Relaxed structures: P63/mmc C(0001) on Pm-3m SrTiO3(100)

15 cells of C(0001) on 5 of SrTiO3(100), with [25-70] along [012]; the film is strained by +0.5% and −3.3% in the plane and +0.1% along its normal. The learned potential PET-MAD placed the film on the substrate, for up to three pairs of terminations. DFT then relaxed up to 6 Å on each side of the interface, with the rest of the substrate held and the rest of the film rigid, and the same atoms of each slab alone.

The interface (C120O75Sr25Ti25), relaxed in r2SCAN+rVV10:
245
Lattice="3.902 7.804 0 -7.804 3.902 0 0 0 44.8" pbc="T T F"
O -3.856 1.979 6.974
O 0.046 1.979 6.974
O -5.815 3.936 6.968
O -1.913 3.936 6.968
O -3.856 5.881 6.974
O 0.046 5.881 6.974
O -5.815 7.838 6.968
O -1.913 7.838 6.968
O 1.989 7.838 6.968
O -3.856 9.783 6.974
Ti -2.012 1.905 7.062
Ti -5.914 5.807 7.062
Ti -2.012 5.807 7.062
Ti 1.89 5.807 7.062
Ti -2.012 9.709 7.062
Sr -3.937 3.886 8.802
Sr -0.035 3.886 8.802
Sr -3.937 7.788 8.802
Sr -0.035 7.788 8.802
Sr 3.867 7.788 8.802
O -1.932 1.957 8.902
O -5.834 5.859 8.902
O -1.932 5.859 8.902
O 1.97 5.859 8.902
O -1.932 9.761 8.902
Ti -1.994 1.948 10.87
O -3.88 1.952 10.853
O 0.022 1.952 10.853
O -5.825 3.902 10.853
O -1.923 3.902 10.853
Ti -5.896 5.85 10.87
Ti -1.994 5.85 10.87
Ti 1.908 5.85 10.87
O -3.88 5.854 10.853
O 0.022 5.854 10.853
O -5.825 7.804 10.853
O -1.923 7.804 10.853
O 1.979 7.804 10.853
O -3.88 9.755 10.853
Ti -1.994 9.752 10.87
Sr 0 0 12.792
O -1.951 1.951 12.792
Sr -3.902 3.902 12.792
Sr 0 3.902 12.792
O -5.853 5.853 12.792
O -1.951 5.853 12.792
O 1.951 5.853 12.792
Sr -3.902 7.804 12.792
Sr 0 7.804 12.792
O -1.951 9.755 12.792
O -3.902 1.951 14.743
Ti -1.951 1.951 14.743
O 0 1.951 14.743
O -5.853 3.902 14.743
O -1.951 3.902 14.743
O 1.951 3.902 14.743
Ti -5.853 5.853 14.743
O -3.902 5.853 14.743
Ti -1.951 5.853 14.743
O 0 5.853 14.743
Ti 1.951 5.853 14.743
O -1.951 7.804 14.743
O 1.951 7.804 14.743
O -3.902 9.755 14.743
Ti -1.951 9.755 14.743
Sr 0 0 16.694
O -1.951 1.951 16.694
Sr -3.902 3.902 16.694
Sr 0 3.902 16.694
O -5.853 5.853 16.694
O -1.951 5.853 16.694
O 1.951 5.853 16.694
Sr -3.902 7.804 16.694
Sr 0 7.804 16.694
O -1.951 9.755 16.694
O -3.902 1.951 18.645
Ti -1.951 1.951 18.645
O 0 1.951 18.645
O -5.853 3.902 18.645
O -1.951 3.902 18.645
O 1.951 3.902 18.645
Ti -5.853 5.853 18.645
O -3.902 5.853 18.645
Ti -1.951 5.853 18.645
O 0 5.853 18.645
Ti 1.951 5.853 18.645
O -1.951 7.804 18.645
O 1.951 7.804 18.645
O -3.902 9.755 18.645
Ti -1.951 9.755 18.645
Sr -0.001 0 20.553
O -1.952 1.952 20.575
Sr -3.903 3.902 20.552
Sr 0 3.902 20.553
O -5.854 5.852 20.576
O -1.953 5.853 20.576
O 1.95 5.853 20.574
Sr -3.903 7.804 20.552
Sr 0 7.804 20.552
O -1.951 9.755 20.576
O -3.904 1.952 22.543
O -0.002 1.951 22.541
O -5.856 3.901 22.542
O -1.952 3.901 22.542
O 1.949 3.901 22.539
O -3.904 5.851 22.543
O -0.002 5.851 22.539
O -1.953 7.803 22.542
O 1.948 7.804 22.539
O -3.904 9.755 22.539
Ti -1.952 1.95 22.594
Ti -5.856 5.854 22.594
Ti -1.952 5.851 22.593
Ti 1.949 5.853 22.594
Ti -1.954 9.756 22.593
Sr -3.904 3.902 24.299
Sr -0.001 3.901 24.308
Sr -3.902 7.804 24.296
Sr -0.004 7.802 24.297
Sr 3.898 7.805 24.307
O -1.951 1.949 24.484
O -5.857 5.853 24.485
O -1.951 5.851 24.486
O 1.948 5.852 24.48
O -1.956 9.754 24.486
C -1.523 0.828 27.522
C -0.211 1.268 27.509
C -2.551 1.786 27.527
C 0.036 2.652 27.509
C 1.35 3.087 27.52
C -2.306 3.168 27.526
C -0.994 3.61 27.515
C -4.645 3.692 27.535
C -3.332 4.129 27.53
C -6.987 4.212 27.517
C 1.596 4.47 27.519
C -5.674 4.648 27.526
C -0.741 4.994 27.526
C 0.572 5.432 27.516
C -3.085 5.513 27.537
C -1.774 5.949 27.537
C -5.426 6.029 27.534
C -4.115 6.47 27.533
C 0.818 6.814 27.512
C 2.131 7.25 27.517
C -1.526 7.331 27.535
C -0.213 7.771 27.525
C -3.868 7.856 27.528
C -2.553 8.291 27.533
C -4.898 8.813 27.514
C 0.036 9.158 27.531
C -2.304 9.673 27.539
C -0.996 10.114 27.537
C -4.645 10.194 27.518
C -3.333 10.631 27.529
C -1.389 0.863 30.809
C -1.138 2.245 30.815
C 0.173 2.682 30.809
C -3.481 2.767 30.816
C -2.168 3.202 30.814
C -5.823 3.287 30.814
C -4.512 3.724 30.816
C 0.418 4.066 30.813
C -6.853 4.244 30.815
C 1.73 4.502 30.812
C -1.92 4.587 30.813
C -0.609 5.026 30.813
C -4.262 5.108 30.816
C -2.95 5.543 30.816
C -6.602 5.627 30.811
C 1.981 5.886 30.811
C -5.291 6.067 30.816
C -0.359 6.409 30.812
C 0.953 6.846 30.813
C -2.701 6.927 30.818
C -1.39 7.365 30.814
C -5.041 7.45 30.813
C 3.541 7.708 30.812
C -3.729 7.887 30.813
C 1.201 8.23 30.811
C -1.141 8.748 30.817
C 0.171 9.187 30.816
C -3.48 9.27 30.815
C -2.169 9.707 30.814
C -4.511 10.226 30.812
C -1.553 0.833 34.111
C -0.244 1.27 34.111
C -2.585 1.79 34.111
C 0.008 2.654 34.111
C 1.317 3.09 34.111
C -2.334 3.174 34.111
C -1.025 3.611 34.111
C -4.675 3.695 34.111
C -3.366 4.131 34.111
C -7.016 4.215 34.111
C 1.568 4.475 34.111
C -5.707 4.651 34.111
C -0.773 4.995 34.111
C 0.536 5.432 34.111
C -3.114 5.516 34.111
C -5.455 6.036 34.111
C -1.805 5.952 34.111
C 3.129 6.296 34.111
C -4.146 6.472 34.111
C 0.788 6.816 34.111
C -1.553 7.336 34.111
C 2.097 7.252 34.111
C -0.244 7.773 34.111
C -3.894 7.857 34.111
C -2.585 8.293 34.111
C -4.927 8.813 34.111
C 0.008 9.157 34.111
C -2.334 9.678 34.111
C -1.025 10.114 34.111
C -3.366 10.634 34.111
C -1.366 2.186 37.665
C -0.057 2.623 37.665
C -3.707 2.707 37.665
C -2.398 3.143 37.665
C -6.048 3.227 37.665
C -4.739 3.663 37.665
C 0.195 4.007 37.665
C -7.08 4.184 37.665
C 1.504 4.444 37.665
C -2.146 4.528 37.665
C -4.487 5.048 37.665
C -0.837 4.964 37.665
C -3.179 5.484 37.665
C -6.829 5.568 37.665
C 1.756 5.828 37.665
C -5.52 6.004 37.665
C -0.586 6.349 37.665
C 3.065 6.265 37.665
C 0.724 6.785 37.665
C -2.927 6.869 37.665
C -1.618 7.305 37.665
C -5.268 7.389 37.665
C 3.316 7.649 37.665
C -3.959 7.825 37.665
C 0.975 8.169 37.665
C 2.284 8.606 37.665
C -1.366 8.69 37.665
C -0.057 9.126 37.665
C -3.707 9.21 37.665
C -2.398 9.646 37.665
